Relaxed crystal structures

Zr24Sn7RuO64 (P-43m), relaxed in r2SCAN:
{"group": "P-43m", "cell": {"a": 10.244}, "sites": [["Ru", "1a", 0, 0, 0], ["Sn", "3d", 0.5, 0, 0], ["Sn", "3c", 0, 0.5, 0.5], ["Sn", "1b", 0.5, 0.5, 0.5], ["Zr", "12i", 0.2487, 0.2487, 0.0001], ["Zr", "12i", 0.2501, 0.2501, 0.5001], ["O", "4e", 0.1094, 0.1094, 0.1094], ["O", "4e", 0.6112, 0.6112, 0.6112], ["O", "12i", 0.1109, 0.1109, 0.6115], ["O", "12i", 0.6109, 0.6109, 0.1115], ["O", "4e", 0.3559, 0.3559, 0.3559], ["O", "4e", 0.8596, 0.8596, 0.8596], ["O", "12i", 0.3548, 0.3548, 0.8556], ["O", "12i", 0.8555, 0.8555, 0.3548]]}

PbZr23Sn8O64 (P-42m), relaxed in r2SCAN:
{"group": "P-42m", "cell": {"a": 10.284, "c": 10.249}, "sites": [["Pb", "1a", 0, 0, 0], ["Zr", "1b", 0.5, 0.5, 0.5], ["Zr", "1c", 0, 0, 0.5], ["Zr", "1d", 0.5, 0.5, 0], ["Zr", "2e", 0.5, 0, 0], ["Zr", "2f", 0.5, 0, 0.5], ["Zr", "8o", 0.252, 0.0016, 0.2519], ["Zr", "8o", 0.2503, 0.4997, 0.2494], ["Sn", "4n", 0.2492, 0.2492, -0.001], ["Sn", "4n", 0.25, 0.25, 0.5009], ["O", "4n", 0.1446, 0.1446, 0.1215], ["O", "4n", 0.141, 0.141, 0.6156], ["O", "4n", 0.3603, 0.3603, 0.1108], ["O", "4n", 0.3608, 0.3608, 0.6117], ["O", "8o", 0.1393, 0.639, 0.1119], ["O", "8o", 0.1393, 0.6406, 0.6119], ["O", "4n", 0.1047, 0.1047, 0.3594], ["O", "4n", 0.1084, 0.1084, 0.8577], ["O", "4n", 0.3947, 0.3947, 0.3558], ["O", "4n", 0.3951, 0.3951, 0.8555], ["O", "8o", 0.1053, 0.6039, 0.3566], ["O", "8o", 0.1043, 0.6034, 0.8551]]}

Zr23Sn8RuO64 (P-42m), relaxed in r2SCAN:
{"group": "P-42m", "cell": {"a": 10.254, "c": 10.205}, "sites": [["Ru", "1a", 0, 0, 0], ["Zr", "1b", 0.5, 0.5, 0.5], ["Zr", "1c", 0, 0, 0.5], ["Zr", "1d", 0.5, 0.5, 0], ["Zr", "2e", 0.5, 0, 0], ["Zr", "2f", 0.5, 0, 0.5], ["Zr", "8o", 0.2504, -0.0012, 0.2505], ["Zr", "8o", 0.2509, 0.4988, 0.2479], ["Sn", "4n", 0.2423, 0.2423, 0.0007], ["Sn", "4n", 0.251, 0.251, 0.5007], ["O", "4n", 0.133, 0.133, 0.118], ["O", "4n", 0.1426, 0.1426, 0.6195], ["O", "4n", 0.3563, 0.3563, 0.1103], ["O", "4n", 0.3613, 0.3613, 0.6129], ["O", "8o", 0.1426, 0.637, 0.1131], ["O", "8o", 0.1378, 0.6425, 0.6131], ["O", "4n", 0.1039, 0.1039, 0.36], ["O", "4n", 0.1094, 0.1094, 0.8704], ["O", "4n", 0.3934, 0.3934, 0.3573], ["O", "4n", 0.3987, 0.3987, 0.8539], ["O", "8o", 0.1062, 0.6031, 0.3567], ["O", "8o", 0.1034, 0.6082, 0.8576]]}

Zr24Sn7PoO64 (P-43m), relaxed in r2SCAN:
{"group": "P-43m", "cell": {"a": 10.274}, "sites": [["Po", "1a", 0, 0, 0], ["Sn", "3d", 0.5, 0, 0], ["Sn", "3c", 0, 0.5, 0.5], ["Sn", "1b", 0.5, 0.5, 0.5], ["Zr", "12i", 0.251, 0.251, 0.0019], ["Zr", "12i", 0.2502, 0.2502, 0.5009], ["O", "4e", 0.12, 0.12, 0.12], ["O", "4e", 0.6108, 0.6108, 0.6108], ["O", "12i", 0.1101, 0.1101, 0.6138], ["O", "12i", 0.6108, 0.6108, 0.1108], ["O", "4e", 0.3553, 0.3553, 0.3553], ["O", "4e", 0.8587, 0.8587, 0.8587], ["O", "12i", 0.3554, 0.3554, 0.8554], ["O", "12i", 0.8553, 0.8553, 0.3604]]}

Zr24Sn7TeO64 (P-43m), relaxed in r2SCAN:
{"group": "P-43m", "cell": {"a": 10.265}, "sites": [["Te", "1a", 0, 0, 0], ["Sn", "3d", 0.5, 0, 0], ["Sn", "3c", 0, 0.5, 0.5], ["Sn", "1b", 0.5, 0.5, 0.5], ["Zr", "12i", 0.2504, 0.2504, 0.0011], ["Zr", "12i", 0.2501, 0.2501, 0.5005], ["O", "4e", 0.1167, 0.1167, 0.1167], ["O", "4e", 0.6109, 0.6109, 0.6109], ["O", "12i", 0.1104, 0.1104, 0.613], ["O", "12i", 0.6109, 0.6109, 0.1109], ["O", "4e", 0.3554, 0.3554, 0.3554], ["O", "4e", 0.8581, 0.8581, 0.8581], ["O", "12i", 0.3554, 0.3554, 0.8555], ["O", "12i", 0.8554, 0.8554, 0.3586]]}

Zr24Sn7RuO64 (Cm), relaxed in r2SCAN:
{"group": "Cm", "cell": {"a": 14.514, "b": 14.492, "c": 10.2, "beta": 89.6}, "sites": [["Ru", "2a", -0.0014, 0, -0.0006], ["Zr", "2a", 0.5006, 0, 0.5014], ["Zr", "2a", -0.0005, 0, 0.4994], ["Zr", "2a", 0.5001, 0, 0.0018], ["Zr", "4b", 0.2499, 0.2495, -0.0009], ["Zr", "4b", 0.25, 0.2498, 0.4992], ["Zr", "4b", 0.1246, 0.1243, 0.2489], ["Zr", "4b", 0.8752, 0.1262, 0.2497], ["Zr", "4b", 0.1262, 0.124, 0.7502], ["Zr", "4b", 0.8743, 0.125, 0.7486], ["Zr", "4b", 0.376, 0.1234, 0.2487], ["Zr", "4b", 0.6258, 0.1243, 0.2487], ["Zr", "4b", 0.1238, 0.3749, 0.7521], ["Zr", "4b", 0.8752, 0.3746, 0.7521], ["Zr", "2a", 0.2465, 0, 0.0018], ["Sn", "2a", 0.7581, 0, 0], ["Sn", "4b", 0.0015, 0.2425, 0.9993], ["Sn", "2a", 0.2526, 0, 0.501], ["Sn", "2a", 0.7501, 0, 0.5005], ["Sn", "4b", 0.0016, 0.2499, 0.4993], ["O", "2a", 0.1321, 0, 0.1175], ["O", "2a", 0.8665, 0, 0.1179], ["O", "4b", -0.0007, 0.1332, 0.881], ["O", "2a", 0.143, 0, 0.6194], ["O", "2a", 0.8576, 0, 0.6198], ["O", "4b", -0.0007, 0.1427, 0.3785], ["O", "2a", 0.3603, 0, 0.1167], ["O", "2a", 0.6447, 0, 0.1111], ["O", "4b", -0.0015, 0.3568, 0.8901], ["O", "2a", 0.3609, 0, 0.6169], ["O", "2a", 0.6395, 0, 0.6132], ["O", "4b", -0.0002, 0.3607, 0.3877], ["O", "2a", 0.1032, 0, 0.3601], ["O", "2a", 0.8951, 0, 0.3605], ["O", "4b", 0.0002, 0.1045, 0.6382], ["O", "2a", 0.1092, 0, 0.8699], ["O", "2a", 0.8905, 0, 0.8703], ["O", "4b", -0.0007, 0.1094, 0.1283], ["O", "2a", 0.3935, 0, 0.3621], ["O", "2a", 0.6061, 0, 0.3575], ["O", "4b", 0, 0.3943, 0.6442], ["O", "2a", 0.3933, 0, 0.8614], ["O", "2a", 0.6003, 0, 0.8543], ["O", "4b", 0.0019, 0.3977, 0.1465], ["O", "4b", 0.39, 0.2462, 0.112], ["O", "4b", 0.6109, 0.2487, 0.1142], ["O", "4b", 0.2467, 0.3899, 0.8861], ["O", "4b", 0.7508, 0.3887, 0.8831], ["O", "4b", 0.3906, 0.2518, 0.6123], ["O", "4b", 0.61, 0.2517, 0.6145], ["O", "4b", 0.2516, 0.3902, 0.3861], ["O", "4b", 0.7476, 0.3912, 0.3841], ["O", "4b", 0.3537, 0.2484, 0.3553], ["O", "4b", 0.645, 0.2494, 0.3576], ["O", "4b", 0.2489, 0.3545, 0.6426], ["O", "4b", 0.7517, 0.3551, 0.6404], ["O", "4b", 0.355, 0.2525, 0.8564], ["O", "4b", 0.6424, 0.2518, 0.8594], ["O", "4b", 0.2526, 0.3547, 0.1417], ["O", "4b", 0.7485, 0.3597, 0.1379]]}
